Relaxed surfaces of Bi12ZnO20 (I23)

Miller indices refer to the conventional cell with roughly a = 10.1 Å. A slab's termination, or an adsorbate's site, needn't be the most stable one. Unless it was free, the lattice is the bulk crystal's, which may come from another functional.

A (111) slab (36 Bi, 60 O and 3 Zn atoms, net moment 1.7 μB), relaxed in RPBE with the first 33 atoms held:
99
Lattice="14.7163 0 0 7.3582 12.7447 0 0 0 22.5411" pbc="T T F"
O 7.358 4.248 10.234
O 12.717 4.322 10.446
Bi 15.949 5.05 10.417
O 19.331 8.852 10.446
Bi 11.115 9.152 10.417
Bi 17.084 11.287 10.417
O 12.101 12.315 10.446
O 15.524 2.775 10.497
O 13.038 7.528 10.498
O 16.394 7.528 10.498
O 14.716 10.434 10.498
O 9.357 10.658 10.497
O 19.268 12.057 10.497
O 0 0 10.814
Bi 8.362 2.094 11.066
Bi 4.99 4.457 11.066
Bi 8.722 6.195 11.066
Bi 13.713 2.003 11.193
Zn 14.716 8.496 11.183
Bi 20.841 10.874 11.193
Bi 9.595 12.612 11.193
O 9.166 0.037 11.764
O 2.807 4.788 11.764
O 10.102 7.92 11.764
O 6.551 1.694 12.025
O 9.974 4.826 12.025
O 5.55 6.224 12.025
Bi 12.48 5.63 12.056
Bi 18.317 7.993 12.056
Bi 13.352 11.867 12.056
O 14.716 5.317 12.307
O 11.963 10.086 12.307
O 17.47 10.086 12.307
O 0 0 7.316
O 11.978 5.019 7.349
O 19.097 7.864 7.349
O 13.074 12.606 7.349
Bi 8.673 1.023 7.46
Bi 3.908 4.722 7.46
Bi 9.494 6.999 7.46
O 5.713 3.259 7.677
O 9.037 3.318 7.677
O 7.325 6.168 7.677
O 14.716 8.496 7.797
O 16.672 5.952 7.93
O 11.535 8.075 7.93
O 15.942 11.462 7.93
Bi 15.636 1.907 8.241
Zn 7.358 4.248 8.224
Bi 8.549 10.995 8.241
Bi 19.963 12.588 8.241
Bi 13.168 6.848 8.306
Bi 16.918 7.98 8.306
Bi 14.063 10.662 8.306
O 10.46 0.925 8.526
O 2.929 3.224 8.526
O 8.685 8.596 8.526
Bi 5.193 1.309 8.734
Bi 10.986 3.843 8.734
Bi 5.895 7.593 8.734
O 2.19 0.351 9.015
O 13.317 1.721 9.015
O 6.567 10.672 9.015
O 7.409 1.166 9.278
O 4.664 5.745 9.278
O 10.001 5.833 9.278
O 14.716 8.496 13.079
O 4.736 0.334 13.649
O 9.265 2.166 13.634
O 4.602 3.638 13.634
O 12.059 3.935 13.649
O 8.208 6.94 13.634
O 5.279 8.476 13.649
Bi 10.743 0.513 13.821
O 14.448 1.896 13.804
Bi 2.431 3.184 13.821
O 7.358 4.248 13.812
Bi 8.9 9.047 13.821
O 20.567 11.564 13.804
O 9.134 12.029 13.804
Zn 0 0 14.009
Bi 6.188 2.303 14.078
Bi 9.628 4.207 14.078
Bi 6.259 6.234 14.078
Bi 15.421 6.531 14.197
Bi 12.662 8.869 14.197
Bi 16.066 10.089 14.197
O 16.434 4.816 15.043
O 13.469 6.932 14.962
O 16.695 8.198 14.962
O 10.67 8.849 15.043
O 13.985 10.359 14.962
O 17.045 11.825 15.043
Bi 13.18 2.971 15.168
Bi 20.27 9.929 15.168
Bi 10.699 12.59 15.168
O 11.706 1.537 15.491
O 2.836 1.839 15.491
O 7.533 9.369 15.491

A (111) slab (36 Bi, 60 O and 3 Zn atoms, net moment 1.6 μB), relaxed in RPBE with the first 57 atoms held:
99
Lattice="14.7163 0 0 7.3582 12.7447 0 0 0 22.5411" pbc="T T F"
O 0 0 6.066
O 11.978 5.019 6.099
O 19.097 7.864 6.099
O 13.074 12.606 6.099
Bi 8.673 1.023 6.21
Bi 3.908 4.722 6.21
Bi 9.494 6.999 6.21
O 5.713 3.259 6.427
O 9.037 3.318 6.427
O 7.325 6.168 6.427
O 14.716 8.496 6.547
O 16.672 5.952 6.68
O 11.535 8.075 6.68
O 15.942 11.462 6.68
Bi 15.636 1.907 6.991
Zn 7.358 4.248 6.974
Bi 8.549 10.995 6.991
Bi 19.963 12.588 6.991
Bi 13.168 6.848 7.056
Bi 16.918 7.98 7.056
Bi 14.063 10.662 7.056
O 10.46 0.925 7.276
O 2.929 3.224 7.276
O 8.685 8.596 7.276
Bi 5.193 1.309 7.484
Bi 10.986 3.843 7.484
Bi 5.895 7.593 7.484
O 2.19 0.351 7.765
O 13.317 1.721 7.765
O 6.567 10.672 7.765
O 7.409 1.166 8.028
O 4.664 5.745 8.028
O 10.001 5.833 8.028
O 7.358 4.248 8.984
O 15.524 2.775 9.247
O 12.717 4.322 9.196
Bi 15.949 5.05 9.167
O 13.038 7.528 9.248
O 16.394 7.528 9.248
O 19.331 8.852 9.196
Bi 11.115 9.152 9.167
O 14.716 10.434 9.248
O 9.357 10.658 9.247
Bi 17.084 11.287 9.167
O 19.268 12.057 9.247
O 12.101 12.315 9.196
O 0 0 9.564
Bi 8.362 2.094 9.816
Bi 4.99 4.457 9.816
Bi 8.722 6.195 9.816
Bi 13.713 2.003 9.943
Zn 14.716 8.496 9.933
Bi 20.841 10.874 9.943
Bi 9.595 12.612 9.943
O 9.166 0.037 10.514
O 2.807 4.788 10.514
O 10.102 7.92 10.514
O 6.516 1.77 10.844
O 9.925 4.759 10.844
Bi 12.43 5.592 10.83
O 5.633 6.216 10.844
Bi 18.375 7.969 10.83
Bi 13.344 11.929 10.83
O 14.707 5.473 11.146
O 12.103 10.016 11.146
O 17.339 10 11.146
O 14.716 8.496 11.866
O 4.709 0.323 12.419
O 12.082 3.917 12.419
O 5.283 8.505 12.419
O 14.47 1.899 12.545
O 9.25 2.144 12.451
O 4.59 3.662 12.451
O 8.234 6.938 12.451
O 20.553 11.582 12.545
O 9.126 12.008 12.545
Bi 10.739 0.509 12.587
Bi 2.43 3.19 12.587
Bi 8.906 9.045 12.587
Zn 0 0 12.739
O 7.358 4.248 12.711
Bi 6.17 2.323 12.9
Bi 9.619 4.182 12.9
Bi 6.285 6.239 12.9
Bi 15.379 6.535 12.995
Bi 12.687 8.903 12.995
Bi 16.083 10.051 12.995
O 16.397 4.812 13.806
O 13.435 6.96 13.758
O 16.688 8.155 13.758
O 10.685 8.883 13.806
O 14.027 10.375 13.758
O 17.067 11.795 13.806
Bi 13.209 2.951 13.93
Bi 20.273 9.963 13.93
Bi 10.668 12.575 13.93
O 11.74 1.512 14.248
O 2.798 1.822 14.248
O 7.537 9.411 14.248

A (111) slab (36 Bi, 60 O and 3 Zn atoms, net moment 1.5 μB), relaxed in RPBE with the first 53 atoms held:
99
Lattice="14.7163 0 0 7.3582 12.7447 0 0 0 22.5411" pbc="T T F"
O 11.706 1.537 5.8
O 2.836 1.839 5.8
O 7.533 9.369 5.8
Bi 13.18 2.971 6.124
Bi 20.27 9.929 6.124
Bi 10.699 12.59 6.124
O 16.434 4.816 6.248
O 10.67 8.849 6.248
O 17.045 11.825 6.248
O 13.469 6.932 6.329
O 16.695 8.198 6.329
O 13.985 10.359 6.329
Bi 15.421 6.531 7.094
Bi 12.662 8.869 7.094
Bi 16.066 10.089 7.094
Bi 6.188 2.303 7.214
Bi 9.628 4.207 7.214
Bi 6.259 6.234 7.214
Zn 0 0 7.282
Bi 10.743 0.513 7.47
O 14.448 1.896 7.487
Bi 2.431 3.184 7.47
O 7.358 4.248 7.479
Bi 8.9 9.047 7.47
O 20.567 11.564 7.487
O 9.134 12.029 7.487
O 4.736 0.334 7.642
O 12.059 3.935 7.642
O 5.279 8.476 7.642
O 9.265 2.166 7.657
O 4.602 3.638 7.657
O 8.208 6.94 7.657
O 14.716 8.496 8.212
O 14.716 5.317 8.984
O 11.963 10.086 8.984
O 17.47 10.086 8.984
Bi 12.48 5.63 9.235
Bi 18.317 7.993 9.235
Bi 13.352 11.867 9.235
O 6.551 1.694 9.266
O 9.974 4.826 9.266
O 5.55 6.224 9.266
O 9.166 0.037 9.527
O 2.807 4.788 9.527
O 10.102 7.92 9.527
Bi 13.713 2.003 10.098
Zn 14.716 8.496 10.108
Bi 20.841 10.874 10.098
Bi 9.595 12.612 10.098
Bi 8.362 2.094 10.225
Bi 4.99 4.457 10.225
Bi 8.722 6.195 10.225
O 0 0 10.477
O 12.732 4.192 10.759
O 19.437 8.931 10.759
O 11.98 12.367 10.759
O 15.549 2.665 10.882
O 7.358 4.248 10.866
O 13.162 7.374 10.907
O 16.465 7.712 10.907
O 14.522 10.404 10.907
O 9.25 10.691 10.882
O 19.351 12.133 10.882
Bi 16.086 4.959 11.03
Bi 10.968 9.079 11.03
Bi 17.095 11.451 11.03
O 7.294 1.109 11.944
O 10.108 5.762 11.944
O 4.672 5.873 11.944
O 2.188 0.348 12.336
O 13.321 1.72 12.336
O 6.566 10.676 12.336
O 10.188 0.584 12.454
Bi 5.124 1.267 12.479
O 2.77 3.63 12.454
Bi 11.057 3.804 12.479
Bi 5.894 7.674 12.479
O 9.117 8.531 12.454
Zn 7.358 4.248 12.927
Bi 13.304 6.779 13.039
Bi 16.91 8.132 13.039
Bi 13.935 10.578 13.039
Bi 15.576 1.901 13.068
Bi 8.574 11.05 13.068
Bi 19.999 12.539 13.068
O 9.016 3.212 13.408
O 5.632 3.33 13.408
O 16.653 6.112 13.419
O 7.426 6.202 13.408
O 11.683 8.012 13.419
O 15.813 11.366 13.419
O 14.716 8.496 13.597
Bi 8.555 0.939 13.736
Bi 3.894 4.866 13.736
Bi 9.626 6.939 13.736
O 12.011 4.985 13.897
O 19.11 7.909 13.897
O 13.028 12.595 13.897
O 0 0 13.976

A (111) slab with H added as an adsorbate (36 Bi, 1 H, 60 O and 3 Zn atoms), relaxed in RPBE with the first 53 atoms held:
100
Lattice="14.7163 0 0 7.3582 12.7447 0 0 0 22.5411" pbc="T T F"
O 11.706 1.537 5.8
O 2.836 1.839 5.8
O 7.533 9.369 5.8
Bi 13.18 2.971 6.124
Bi 20.27 9.929 6.124
Bi 10.699 12.59 6.124
O 16.434 4.816 6.248
O 10.67 8.849 6.248
O 17.045 11.825 6.248
O 13.469 6.932 6.329
O 16.695 8.198 6.329
O 13.985 10.359 6.329
Bi 15.421 6.531 7.094
Bi 12.662 8.869 7.094
Bi 16.066 10.089 7.094
Bi 6.188 2.303 7.214
Bi 9.628 4.207 7.214
Bi 6.259 6.234 7.214
Zn 0 0 7.282
Bi 10.743 0.513 7.47
O 14.448 1.896 7.487
Bi 2.431 3.184 7.47
O 7.358 4.248 7.479
Bi 8.9 9.047 7.47
O 20.567 11.564 7.487
O 9.134 12.029 7.487
O 4.736 0.334 7.642
O 12.059 3.935 7.642
O 5.279 8.476 7.642
O 9.265 2.166 7.657
O 4.602 3.638 7.657
O 8.208 6.94 7.657
O 14.716 8.496 8.212
O 14.716 5.317 8.984
O 11.963 10.086 8.984
O 17.47 10.086 8.984
Bi 12.48 5.63 9.235
Bi 18.317 7.993 9.235
Bi 13.352 11.867 9.235
O 6.551 1.694 9.266
O 9.974 4.826 9.266
O 5.55 6.224 9.266
O 9.166 0.037 9.527
O 2.807 4.788 9.527
O 10.102 7.92 9.527
Bi 13.713 2.003 10.098
Zn 14.716 8.496 10.108
Bi 20.841 10.874 10.098
Bi 9.595 12.612 10.098
Bi 8.362 2.094 10.225
Bi 4.99 4.457 10.225
Bi 8.722 6.195 10.225
O 0 0 10.477
O 12.776 4.21 10.76
O 19.433 8.929 10.754
O 11.992 12.339 10.78
O 15.571 2.671 10.864
O 7.345 4.266 10.867
O 13.14 7.431 10.903
O 14.579 10.402 10.884
O 9.228 10.689 10.87
O 19.358 12.141 10.889
Bi 16.039 4.948 10.965
O 16.443 7.633 11.029
Bi 10.973 9.076 11.032
Bi 17.082 11.466 11.046
O 7.267 1.12 11.905
O 10.067 5.761 11.931
O 4.664 5.87 11.945
O 2.198 0.342 12.334
O 13.354 1.711 12.343
O 6.557 10.66 12.343
O 10.101 0.524 12.46
Bi 5.118 1.277 12.481
Bi 5.879 7.668 12.511
O 9.154 8.54 12.455
O 2.701 3.79 12.566
Bi 10.943 3.823 12.616
Zn 7.386 4.297 12.918
Bi 13.32 6.811 13.009
Bi 16.869 8.367 13.041
Bi 13.828 10.57 12.974
Bi 8.58 10.996 13.045
Bi 15.571 1.868 13.079
Bi 20.012 12.532 13.071
O 8.979 3.21 13.421
O 5.639 3.373 13.429
O 11.681 8.035 13.407
O 15.728 11.311 13.44
O 7.402 6.228 13.451
O 14.633 8.545 13.568
Bi 8.422 0.82 13.754
Bi 4.059 4.833 13.775
Bi 9.73 6.928 13.773
O 16.473 6.368 13.893
O 19.059 7.859 13.877
O 5.838 0.023 13.951
O 7.36 12.725 13.983
O 11.596 5.157 14.068
H 16.176 6.531 14.805

A (111) slab with H added as an adsorbate (36 Bi, 1 H, 60 O and 3 Zn atoms), relaxed in RPBE with the first 53 atoms held:
100
Lattice="14.7163 0 0 7.3582 12.7447 0 0 0 22.5411" pbc="T T F"
O 11.706 1.537 5.8
O 2.836 1.839 5.8
O 7.533 9.369 5.8
Bi 13.18 2.971 6.124
Bi 20.27 9.929 6.124
Bi 10.699 12.59 6.124
O 16.434 4.816 6.248
O 10.67 8.849 6.248
O 17.045 11.825 6.248
O 13.469 6.932 6.329
O 16.695 8.198 6.329
O 13.985 10.359 6.329
Bi 15.421 6.531 7.094
Bi 12.662 8.869 7.094
Bi 16.066 10.089 7.094
Bi 6.188 2.303 7.214
Bi 9.628 4.207 7.214
Bi 6.259 6.234 7.214
Zn 0 0 7.282
Bi 10.743 0.513 7.47
O 14.448 1.896 7.487
Bi 2.431 3.184 7.47
O 7.358 4.248 7.479
Bi 8.9 9.047 7.47
O 20.567 11.564 7.487
O 9.134 12.029 7.487
O 4.736 0.334 7.642
O 12.059 3.935 7.642
O 5.279 8.476 7.642
O 9.265 2.166 7.657
O 4.602 3.638 7.657
O 8.208 6.94 7.657
O 14.716 8.496 8.212
O 14.716 5.317 8.984
O 11.963 10.086 8.984
O 17.47 10.086 8.984
Bi 12.48 5.63 9.235
Bi 18.317 7.993 9.235
Bi 13.352 11.867 9.235
O 6.551 1.694 9.266
O 9.974 4.826 9.266
O 5.55 6.224 9.266
O 9.166 0.037 9.527
O 2.807 4.788 9.527
O 10.102 7.92 9.527
Bi 13.713 2.003 10.098
Zn 14.716 8.496 10.108
Bi 20.841 10.874 10.098
Bi 9.595 12.612 10.098
Bi 8.362 2.094 10.225
Bi 4.99 4.457 10.225
Bi 8.722 6.195 10.225
O 0 0 10.477
O 19.402 8.96 10.748
O 12.765 4.209 10.771
O 11.982 12.341 10.768
O 15.56 2.652 10.875
O 7.352 4.264 10.87
O 13.128 7.4 10.883
O 16.4 7.658 10.906
O 14.549 10.407 10.89
O 9.244 10.684 10.879
O 19.357 12.148 10.882
Bi 16.071 4.942 11.009
Bi 10.967 9.07 11.037
Bi 17.093 11.441 11.031
O 7.3 1.097 11.908
O 10.09 5.733 11.916
O 4.73 5.912 12.014
O 2.182 0.325 12.343
O 13.337 1.708 12.348
O 6.576 10.675 12.327
O 2.804 3.632 12.43
Bi 6.21 7.539 12.438
O 10.159 0.51 12.481
Bi 5.153 1.274 12.508
Bi 10.97 3.779 12.538
O 9.172 8.459 12.47
Zn 7.379 4.209 12.93
Bi 13.357 6.709 12.962
Bi 16.843 8.159 12.967
Bi 13.886 10.539 12.998
Bi 15.562 1.867 13.075
Bi 8.573 11.037 13.064
Bi 19.988 12.522 13.058
O 9.009 3.159 13.409
O 5.645 3.307 13.406
O 11.772 7.98 13.432
O 15.781 11.296 13.421
O 7.461 6.138 13.503
O 16.759 6.152 13.474
O 14.756 8.444 13.468
Bi 3.909 4.826 13.734
Bi 8.472 0.811 13.752
Bi 9.839 6.879 13.788
O 13.23 12.715 13.945
O 11.694 5.083 13.983
O 7.364 12.73 13.991
O 5.078 8.026 14.216
H 5.56 7.616 14.956

A (111) slab (36 Bi, 60 O and 3 Zn atoms, net moment 1.4 μB), relaxed in RPBE with the first 53 atoms held:
99
Lattice="14.7163 0 0 7.3582 12.7447 0 0 0 22.5411" pbc="T T F"
O 11.706 1.537 5.8
O 2.836 1.839 5.8
O 7.533 9.369 5.8
Bi 13.18 2.971 6.124
Bi 20.27 9.929 6.124
Bi 10.699 12.59 6.124
O 16.434 4.816 6.248
O 10.67 8.849 6.248
O 17.045 11.825 6.248
O 13.469 6.932 6.329
O 16.695 8.198 6.329
O 13.985 10.359 6.329
Bi 15.421 6.531 7.094
Bi 12.662 8.869 7.094
Bi 16.066 10.089 7.094
Bi 6.188 2.303 7.214
Bi 9.628 4.207 7.214
Bi 6.259 6.234 7.214
Zn 0 0 7.282
Bi 10.743 0.513 7.47
O 14.448 1.896 7.487
Bi 2.431 3.184 7.47
O 7.358 4.248 7.479
Bi 8.9 9.047 7.47
O 20.567 11.564 7.487
O 9.134 12.029 7.487
O 4.736 0.334 7.642
O 12.059 3.935 7.642
O 5.279 8.476 7.642
O 9.265 2.166 7.657
O 4.602 3.638 7.657
O 8.208 6.94 7.657
O 14.716 8.496 8.212
O 14.716 5.317 8.984
O 11.963 10.086 8.984
O 17.47 10.086 8.984
Bi 12.48 5.63 9.235
Bi 18.317 7.993 9.235
Bi 13.352 11.867 9.235
O 6.551 1.694 9.266
O 9.974 4.826 9.266
O 5.55 6.224 9.266
O 9.166 0.037 9.527
O 2.807 4.788 9.527
O 10.102 7.92 9.527
Bi 13.713 2.003 10.098
Zn 14.716 8.496 10.108
Bi 20.841 10.874 10.098
Bi 9.595 12.612 10.098
Bi 8.362 2.094 10.225
Bi 4.99 4.457 10.225
Bi 8.722 6.195 10.225
O 0 0 10.477
O 12.751 4.201 10.765
O 19.435 8.915 10.782
O 11.979 12.348 10.767
O 15.56 2.651 10.882
O 7.358 4.27 10.861
O 13.154 7.408 10.911
O 16.452 7.681 10.892
O 14.559 10.403 10.898
O 9.229 10.687 10.877
O 19.353 12.14 10.884
Bi 16.083 4.962 11.035
Bi 10.952 9.083 11.044
Bi 17.087 11.455 11.044
O 7.282 1.119 11.902
O 10.1 5.744 11.902
O 4.684 5.872 11.91
O 2.181 0.33 12.345
O 13.335 1.719 12.345
O 6.554 10.672 12.343
O 9.19 8.486 12.437
O 10.112 0.523 12.454
O 2.741 3.712 12.47
Bi 5.922 7.619 12.523
Bi 5.163 1.35 12.552
Bi 10.944 3.797 12.579
Zn 7.349 4.259 12.92
Bi 13.36 6.781 13
Bi 16.898 8.204 12.991
Bi 13.878 10.542 12.987
Bi 15.58 1.896 13.062
Bi 8.563 11.05 13.069
Bi 19.995 12.542 13.065
O 8.973 3.186 13.386
O 5.628 3.363 13.394
O 7.468 6.198 13.406
O 16.632 6.183 13.437
O 11.726 8.007 13.442
O 15.762 11.314 13.441
O 14.694 8.497 13.481
Bi 8.427 0.809 13.762
Bi 3.835 5.024 13.757
Bi 9.789 6.89 13.758
O 5.941 0.103 14.012
O 4.455 7.626 13.973
O 7.355 12.735 13.981
O 11.561 5.116 14.062

A (111) slab with N added as an adsorbate (36 Bi, 1 N, 60 O and 3 Zn atoms, net moment 0.8 μB), relaxed in RPBE with the first 53 atoms held:
100
Lattice="14.7163 0 0 7.3582 12.7447 0 0 0 22.5411" pbc="T T F"
O 11.706 1.537 5.8
O 2.836 1.839 5.8
O 7.533 9.369 5.8
Bi 13.18 2.971 6.124
Bi 20.27 9.929 6.124
Bi 10.699 12.59 6.124
O 16.434 4.816 6.248
O 10.67 8.849 6.248
O 17.045 11.825 6.248
O 13.469 6.932 6.329
O 16.695 8.198 6.329
O 13.985 10.359 6.329
Bi 15.421 6.531 7.094
Bi 12.662 8.869 7.094
Bi 16.066 10.089 7.094
Bi 6.188 2.303 7.214
Bi 9.628 4.207 7.214
Bi 6.259 6.234 7.214
Zn 0 0 7.282
Bi 10.743 0.513 7.47
O 14.448 1.896 7.487
Bi 2.431 3.184 7.47
O 7.358 4.248 7.479
Bi 8.9 9.047 7.47
O 20.567 11.564 7.487
O 9.134 12.029 7.487
O 4.736 0.334 7.642
O 12.059 3.935 7.642
O 5.279 8.476 7.642
O 9.265 2.166 7.657
O 4.602 3.638 7.657
O 8.208 6.94 7.657
O 14.716 8.496 8.212
O 14.716 5.317 8.984
O 11.963 10.086 8.984
O 17.47 10.086 8.984
Bi 12.48 5.63 9.235
Bi 18.317 7.993 9.235
Bi 13.352 11.867 9.235
O 6.551 1.694 9.266
O 9.974 4.826 9.266
O 5.55 6.224 9.266
O 9.166 0.037 9.527
O 2.807 4.788 9.527
O 10.102 7.92 9.527
Bi 13.713 2.003 10.098
Zn 14.716 8.496 10.108
Bi 20.841 10.874 10.098
Bi 9.595 12.612 10.098
Bi 8.362 2.094 10.225
Bi 4.99 4.457 10.225
Bi 8.722 6.195 10.225
O 0 0 10.477
O 12.709 4.141 10.749
Bi 15.936 5.197 10.817
O 16.45 7.546 10.842
O 19.326 8.929 10.811
Bi 17.065 11.236 10.799
O 11.994 12.3 10.78
O 7.351 4.226 10.914
O 13.264 7.381 10.941
O 14.74 10.389 10.908
O 9.182 10.697 10.869
O 19.319 12.143 10.857
O 15.543 2.691 10.955
Bi 10.891 9.131 11.03
O 7.336 1.213 11.994
O 4.778 5.72 12.07
O 9.988 5.711 12.051
O 12.941 1.81 12.248
O 6.489 10.628 12.329
O 2.209 0.345 12.359
Bi 11.222 3.271 12.478
Bi 5.893 7.708 12.534
O 9.05 8.582 12.457
Bi 5.153 1.435 12.603
Zn 7.003 4.542 12.81
O 10.155 1.361 12.863
Bi 13.371 6.923 13.041
Bi 17.017 8.062 13.02
Bi 13.961 10.608 12.971
Bi 15.798 2.045 13.056
O 2.978 3.18 13.062
Bi 8.473 11.097 13.065
Bi 19.904 12.544 13.059
O 16.745 6.021 13.389
O 11.675 8.012 13.418
O 14.714 8.541 13.541
O 15.851 11.471 13.486
O 7.352 6.279 13.583
O 5.797 3.305 13.663
Bi 9.542 6.967 13.716
O 14.557 0.045 13.829
Bi 8.251 0.804 13.937
Bi 3.914 4.864 13.946
O 5.958 0.094 14.019
O 19.107 7.824 13.951
O 12.514 3.738 14.549
O 10.455 3.888 15.122
N 11.648 3.92 15.488

A (111) slab with N added as an adsorbate (36 Bi, 1 N, 60 O and 3 Zn atoms, net moment 0.9 μB), relaxed in RPBE with the first 53 atoms held:
100
Lattice="14.7163 0 0 7.3582 12.7447 0 0 0 22.5411" pbc="T T F"
O 11.706 1.537 5.8
O 2.836 1.839 5.8
O 7.533 9.369 5.8
Bi 13.18 2.971 6.124
Bi 20.27 9.929 6.124
Bi 10.699 12.59 6.124
O 16.434 4.816 6.248
O 10.67 8.849 6.248
O 17.045 11.825 6.248
O 13.469 6.932 6.329
O 16.695 8.198 6.329
O 13.985 10.359 6.329
Bi 15.421 6.531 7.094
Bi 12.662 8.869 7.094
Bi 16.066 10.089 7.094
Bi 6.188 2.303 7.214
Bi 9.628 4.207 7.214
Bi 6.259 6.234 7.214
Zn 0 0 7.282
Bi 10.743 0.513 7.47
O 14.448 1.896 7.487
Bi 2.431 3.184 7.47
O 7.358 4.248 7.479
Bi 8.9 9.047 7.47
O 20.567 11.564 7.487
O 9.134 12.029 7.487
O 4.736 0.334 7.642
O 12.059 3.935 7.642
O 5.279 8.476 7.642
O 9.265 2.166 7.657
O 4.602 3.638 7.657
O 8.208 6.94 7.657
O 14.716 8.496 8.212
O 14.716 5.317 8.984
O 11.963 10.086 8.984
O 17.47 10.086 8.984
Bi 12.48 5.63 9.235
Bi 18.317 7.993 9.235
Bi 13.352 11.867 9.235
O 6.551 1.694 9.266
O 9.974 4.826 9.266
O 5.55 6.224 9.266
O 9.166 0.037 9.527
O 2.807 4.788 9.527
O 10.102 7.92 9.527
Bi 13.713 2.003 10.098
Zn 14.716 8.496 10.108
Bi 20.841 10.874 10.098
Bi 9.595 12.612 10.098
Bi 8.362 2.094 10.225
Bi 4.99 4.457 10.225
Bi 8.722 6.195 10.225
O 0 0 10.477
O 12.694 4.207 10.812
O 19.456 8.892 10.796
O 9.259 10.67 10.845
Bi 16.967 11.208 10.804
O 12.007 12.307 10.781
O 15.518 2.663 10.913
O 16.517 7.764 10.859
Bi 11.032 9.133 10.938
O 14.693 10.428 10.869
O 19.315 12.123 10.922
O 7.439 4.246 11.016
Bi 16.085 4.977 11.026
O 13.207 7.433 10.957
O 4.808 5.819 12.005
O 10.092 5.783 11.977
O 7.355 1.323 12.094
O 6.656 10.261 12.208
O 2.239 0.345 12.329
O 13.136 1.86 12.331
Bi 11.225 3.873 12.405
Bi 5.918 7.898 12.371
O 2.687 3.729 12.48
Bi 5.1 1.215 12.609
O 9.392 8.529 12.617
Zn 7.03 4.011 12.87
Bi 12.255 0.006 13.029
O 10.265 0.973 12.97
Bi 13.658 6.79 13.025
Bi 17.033 8.318 12.985
Bi 13.899 10.499 12.996
Bi 8.512 10.945 13.026
Bi 15.546 1.801 13.071
O 16.73 6.305 13.416
O 15.817 11.345 13.432
O 5.438 3.196 13.566
O 12.061 8.039 13.637
O 14.84 8.606 13.614
O 21.968 12.678 13.741
Bi 3.811 4.963 13.754
O 12.043 5.138 13.813
Bi 10.231 7.007 13.835
O 19.247 8.134 13.82
Bi 8.342 0.645 13.967
O 13.326 12.658 14.014
O 8.508 3.765 14.498
O 7.292 5.51 14.551
N 8.136 4.791 15.168

A (111) slab with N added as an adsorbate (36 Bi, 1 N, 60 O and 3 Zn atoms, net moment 0.9 μB), relaxed in RPBE with the first 53 atoms held:
100
Lattice="14.7163 0 0 7.3582 12.7447 0 0 0 22.5411" pbc="T T F"
O 11.706 1.537 5.8
O 2.836 1.839 5.8
O 7.533 9.369 5.8
Bi 13.18 2.971 6.124
Bi 20.27 9.929 6.124
Bi 10.699 12.59 6.124
O 16.434 4.816 6.248
O 10.67 8.849 6.248
O 17.045 11.825 6.248
O 13.469 6.932 6.329
O 16.695 8.198 6.329
O 13.985 10.359 6.329
Bi 15.421 6.531 7.094
Bi 12.662 8.869 7.094
Bi 16.066 10.089 7.094
Bi 6.188 2.303 7.214
Bi 9.628 4.207 7.214
Bi 6.259 6.234 7.214
Zn 0 0 7.282
Bi 10.743 0.513 7.47
O 14.448 1.896 7.487
Bi 2.431 3.184 7.47
O 7.358 4.248 7.479
Bi 8.9 9.047 7.47
O 20.567 11.564 7.487
O 9.134 12.029 7.487
O 4.736 0.334 7.642
O 12.059 3.935 7.642
O 5.279 8.476 7.642
O 9.265 2.166 7.657
O 4.602 3.638 7.657
O 8.208 6.94 7.657
O 14.716 8.496 8.212
O 14.716 5.317 8.984
O 11.963 10.086 8.984
O 17.47 10.086 8.984
Bi 12.48 5.63 9.235
Bi 18.317 7.993 9.235
Bi 13.352 11.867 9.235
O 6.551 1.694 9.266
O 9.974 4.826 9.266
O 5.55 6.224 9.266
O 9.166 0.037 9.527
O 2.807 4.788 9.527
O 10.102 7.92 9.527
Bi 13.713 2.003 10.098
Zn 14.716 8.496 10.108
Bi 20.841 10.874 10.098
Bi 9.595 12.612 10.098
Bi 8.362 2.094 10.225
Bi 4.99 4.457 10.225
Bi 8.722 6.195 10.225
O 0 0 10.477
O 13.021 7.519 10.725
O 11.957 12.435 10.697
O 15.532 2.75 10.831
Bi 11.305 9.041 10.839
O 19.38 12.2 10.81
O 7.339 4.246 10.898
Bi 16.021 5.112 10.898
O 19.207 8.932 10.927
O 9.232 10.691 10.939
O 16.476 7.603 10.986
O 14.364 10.326 11.003
Bi 17.212 11.537 11.017
O 12.699 4.686 11.136
O 7.259 1.066 11.966
O 4.662 5.797 11.991
O 9.788 5.67 12.09
O 2.391 0.58 12.24
O 13.329 1.76 12.284
O 6.545 10.689 12.32
O 10.143 0.665 12.421
Bi 5.042 0.976 12.472
Bi 10.726 3.659 12.471
Bi 6.211 7.5 12.47
O 2.567 3.836 12.728
Bi 17.576 8.6 12.75
Bi 12.92 6.279 12.844
Zn 7.301 4.132 12.94
Bi 15.726 2.013 13.003
O 11.386 7.717 13.143
Bi 8.587 10.843 13.07
Bi 20.178 12.585 13.122
O 8.403 8.55 13.217
Bi 14.078 10.362 13.159
O 15.916 11.273 13.412
O 5.56 3.238 13.462
O 8.929 3.147 13.615
Bi 8.526 0.853 13.736
O 7.243 6.013 13.689
O 12.94 12.074 13.697
Bi 4.124 4.741 13.819
O 4.612 7.936 13.801
O 11.752 4.783 13.924
O 7.454 12.737 13.921
Bi 9.427 6.828 13.966
O 16.394 6.812 13.979
N 16.006 7.264 15.144
O 16.241 8.461 15.349
